Relaxed structures from a DFT study of Ti(NH3)Br adsorbed on N/Ti-terminated TiN(100)

They can include metastable forms and reference structures, such as a clean host or a free molecule. Learned potentials proposed many of the starting structures, and made any amorphous part.

A slab (BrH3N49Ti49, net moment 0.9 μB), relaxed in rev-vdW-DF2 with the first 48 atoms held:
102
Lattice="10.7848 0 0 -4.148 9.9552 0 0 0 25" pbc="T T F"
N 0.01 0 6
Ti 2.084 0.415 6
N 4.158 0.83 6
Ti 6.232 1.244 6
N 8.306 1.659 6
Ti -0.405 2.074 6
N 1.669 2.489 6
Ti 3.743 2.904 6
N 5.817 3.318 6
Ti 7.891 3.733 6
N -0.82 4.148 6
Ti 1.254 4.563 6
N 3.328 4.978 6
Ti 5.402 5.392 6
N 7.476 5.807 6
Ti -1.234 6.222 6
N 0.84 6.637 6
Ti 2.914 7.052 6
N 4.988 7.466 6
Ti 7.062 7.881 6
N -1.649 8.296 6
Ti 0.425 8.711 6
N 2.499 9.126 6
Ti 4.573 9.54 6
Ti 0.01 0 8.115
N 2.084 0.415 8.115
Ti 4.158 0.83 8.115
N 6.232 1.244 8.115
Ti 8.306 1.659 8.115
N -0.405 2.074 8.115
Ti 1.669 2.489 8.115
N 3.743 2.904 8.115
Ti 5.817 3.318 8.115
N 7.891 3.733 8.115
Ti -0.82 4.148 8.115
N 1.254 4.563 8.115
Ti 3.328 4.978 8.115
N 5.402 5.392 8.115
Ti 7.476 5.807 8.115
N -1.234 6.222 8.115
Ti 0.84 6.637 8.115
N 2.914 7.052 8.115
Ti 4.988 7.466 8.115
N 7.062 7.881 8.115
Ti -1.649 8.296 8.115
N 0.425 8.711 8.115
Ti 2.499 9.126 8.115
N 4.573 9.54 8.115
N 0.009 -0.001 10.243
Ti 2.085 0.413 10.21
N 4.155 0.831 10.24
Ti 6.234 1.236 10.215
N 8.307 1.658 10.243
Ti -0.404 2.072 10.211
N 1.669 2.491 10.24
Ti 3.742 2.916 10.218
N 5.819 3.319 10.237
Ti 7.891 3.731 10.209
N -0.818 4.147 10.239
Ti 1.263 4.584 10.227
Ti 5.388 5.399 10.216
N 7.482 5.806 10.237
Ti -1.211 6.229 10.227
N 4.985 7.462 10.243
Ti 7.056 7.88 10.211
N -1.647 8.297 10.24
Ti 0.443 8.698 10.23
N 2.496 9.126 10.237
Ti 4.558 9.523 10.247
N 3.33 4.983 10.257
N 0.843 6.641 10.253
Ti 2.907 7.059 10.32
Ti 0.018 0.013 12.234
Ti 4.132 0.847 12.231
Ti 8.32 1.674 12.236
Ti 1.657 2.487 12.231
Ti 5.832 3.322 12.228
Ti -0.817 4.134 12.231
Ti 7.502 5.79 12.226
Ti -1.652 8.31 12.23
Ti 3.351 4.908 12.28
Ti 0.764 6.615 12.318
Ti 5.089 7.445 12.272
Ti 2.448 9.227 12.293
N 2.08 0.419 12.381
N 6.226 1.267 12.394
N -0.403 2.073 12.388
N 3.744 2.905 12.391
N 7.897 3.73 12.381
N 1.253 4.549 12.368
N 5.428 5.376 12.365
N -1.252 6.216 12.37
N 2.918 7.066 12.408
N 7.075 7.879 12.393
N 0.399 8.734 12.358
N 4.585 9.552 12.424
Ti 3.002 7.423 14.275
H 4.628 9.37 14.814
Br 0.849 6.576 15.179
N 4.275 8.725 15.539
H 5.084 8.268 15.976
H 3.791 9.282 16.253

A slab (BrH3N49Ti49, net moment 0.9 μB), relaxed in rev-vdW-DF2 with the first 48 atoms held:
102
Lattice="10.7848 0 0 -4.148 9.9552 0 0 0 25" pbc="T T F"
N 0.01 0 6
Ti 2.084 0.415 6
N 4.158 0.83 6
Ti 6.232 1.244 6
N 8.306 1.659 6
Ti -0.405 2.074 6
N 1.669 2.489 6
Ti 3.743 2.904 6
N 5.817 3.318 6
Ti 7.891 3.733 6
N -0.82 4.148 6
Ti 1.254 4.563 6
N 3.328 4.978 6
Ti 5.402 5.392 6
N 7.476 5.807 6
Ti -1.234 6.222 6
N 0.84 6.637 6
Ti 2.914 7.052 6
N 4.988 7.466 6
Ti 7.062 7.881 6
N -1.649 8.296 6
Ti 0.425 8.711 6
N 2.499 9.126 6
Ti 4.573 9.54 6
Ti 0.01 0 8.115
N 2.084 0.415 8.115
Ti 4.158 0.83 8.115
N 6.232 1.244 8.115
Ti 8.306 1.659 8.115
N -0.405 2.074 8.115
Ti 1.669 2.489 8.115
N 3.743 2.904 8.115
Ti 5.817 3.318 8.115
N 7.891 3.733 8.115
Ti -0.82 4.148 8.115
N 1.254 4.563 8.115
Ti 3.328 4.978 8.115
N 5.402 5.392 8.115
Ti 7.476 5.807 8.115
N -1.234 6.222 8.115
Ti 0.84 6.637 8.115
N 2.914 7.052 8.115
Ti 4.988 7.466 8.115
N 7.062 7.881 8.115
Ti -1.649 8.296 8.115
N 0.425 8.711 8.115
Ti 2.499 9.126 8.115
N 4.573 9.54 8.115
Ti 2.082 0.415 10.211
N 4.157 0.831 10.239
Ti 6.229 1.268 10.227
N 8.306 1.662 10.24
Ti -0.407 2.074 10.21
N 1.672 2.49 10.24
Ti 3.759 2.92 10.227
Ti 7.872 3.745 10.231
N -0.818 4.146 10.241
Ti 1.266 4.567 10.218
N 7.478 5.805 10.237
Ti -1.243 6.22 10.215
N 0.839 6.638 10.237
Ti 2.925 7.041 10.216
N 4.985 7.463 10.243
Ti 7.051 7.861 10.247
N -1.651 8.296 10.243
Ti 0.423 8.71 10.209
N 2.495 9.131 10.237
Ti 4.574 9.536 10.211
N -4.138 9.954 10.243
N 5.819 3.324 10.253
N 3.332 4.981 10.257
Ti 5.411 5.389 10.32
Ti 0.019 0.012 12.233
Ti 4.144 0.827 12.231
Ti 8.32 1.662 12.23
Ti 1.672 2.477 12.231
Ti -0.794 4.131 12.232
Ti 0.837 6.652 12.228
Ti -1.641 8.314 12.236
Ti 2.473 9.143 12.226
Ti 5.826 3.239 12.318
Ti 3.255 4.972 12.281
Ti 7.589 5.8 12.294
Ti 4.929 7.551 12.271
N 2.083 0.416 12.388
N 6.233 1.226 12.37
N -0.399 2.072 12.381
N 3.731 2.897 12.367
N 7.922 3.719 12.358
N 1.255 4.564 12.391
N 5.414 5.402 12.408
N -1.212 6.225 12.394
N 2.889 7.069 12.365
N 7.067 7.897 12.423
N 0.42 8.715 12.381
N 4.566 9.552 12.393
Ti 5.707 5.615 14.276
H 6.856 7.878 14.809
Br 5.757 3.303 15.178
N 6.387 7.309 15.533
H 5.642 7.88 15.949
H 7.075 7.091 16.263

A slab (BrH3N49Ti49, net moment 0.9 μB), relaxed in rev-vdW-DF2 with the first 48 atoms held:
102
Lattice="10.7848 0 0 -4.148 9.9552 0 0 0 25" pbc="T T F"
N 0.01 0 6
Ti 2.084 0.415 6
N 4.158 0.83 6
Ti 6.232 1.244 6
N 8.306 1.659 6
Ti -0.405 2.074 6
N 1.669 2.489 6
Ti 3.743 2.904 6
N 5.817 3.318 6
Ti 7.891 3.733 6
N -0.82 4.148 6
Ti 1.254 4.563 6
N 3.328 4.978 6
Ti 5.402 5.392 6
N 7.476 5.807 6
Ti -1.234 6.222 6
N 0.84 6.637 6
Ti 2.914 7.052 6
N 4.988 7.466 6
Ti 7.062 7.881 6
N -1.649 8.296 6
Ti 0.425 8.711 6
N 2.499 9.126 6
Ti 4.573 9.54 6
Ti 0.01 0 8.115
N 2.084 0.415 8.115
Ti 4.158 0.83 8.115
N 6.232 1.244 8.115
Ti 8.306 1.659 8.115
N -0.405 2.074 8.115
Ti 1.669 2.489 8.115
N 3.743 2.904 8.115
Ti 5.817 3.318 8.115
N 7.891 3.733 8.115
Ti -0.82 4.148 8.115
N 1.254 4.563 8.115
Ti 3.328 4.978 8.115
N 5.402 5.392 8.115
Ti 7.476 5.807 8.115
N -1.234 6.222 8.115
Ti 0.84 6.637 8.115
N 2.914 7.052 8.115
Ti 4.988 7.466 8.115
N 7.062 7.881 8.115
Ti -1.649 8.296 8.115
N 0.425 8.711 8.115
Ti 2.499 9.126 8.115
N 4.573 9.54 8.115
Ti 2.087 0.391 10.227
N 4.159 0.828 10.239
Ti 6.234 1.244 10.211
N 8.306 1.661 10.243
Ti -0.406 2.079 10.211
N 1.673 2.484 10.237
Ti 3.745 2.904 10.209
N 5.819 3.318 10.243
Ti 7.902 3.754 10.247
N -0.817 4.152 10.243
Ti 1.243 4.573 10.216
N 3.329 4.976 10.237
Ti 5.411 5.394 10.215
N 7.475 5.809 10.237
Ti 2.902 7.048 10.218
N 4.985 7.468 10.24
Ti 7.081 7.869 10.231
Ti 0.409 8.695 10.227
N 2.496 9.125 10.24
Ti 4.575 9.541 10.21
N -4.138 9.952 10.24
Ti -1.243 6.225 10.32
N 0.835 6.633 10.257
N -1.651 8.291 10.253
Ti 4.172 0.833 12.231
Ti 8.297 1.647 12.234
Ti 1.695 2.471 12.226
Ti 5.809 3.3 12.235
Ti 3.33 4.962 12.228
Ti 4.961 7.484 12.231
Ti 2.496 9.138 12.231
Ti 6.633 9.953 12.23
Ti -0.761 4.063 12.272
Ti 7.363 5.815 12.293
Ti 0.913 6.643 12.28
Ti -1.658 8.375 12.318
N 2.083 0.433 12.37
N 6.233 1.243 12.388
N -0.398 2.062 12.393
N 3.748 2.899 12.381
N 7.886 3.718 12.424
N 1.279 4.545 12.365
N 5.379 5.389 12.394
N -1.246 6.212 12.409
N 2.912 7.051 12.391
N 7.03 7.896 12.358
N 0.437 8.717 12.367
N 4.567 9.543 12.381
Ti -1.544 5.997 14.276
H 8.079 3.741 14.812
Br -1.587 8.31 15.178
N 8.534 4.318 15.538
H -1.517 3.751 15.978
H 7.831 4.548 16.25
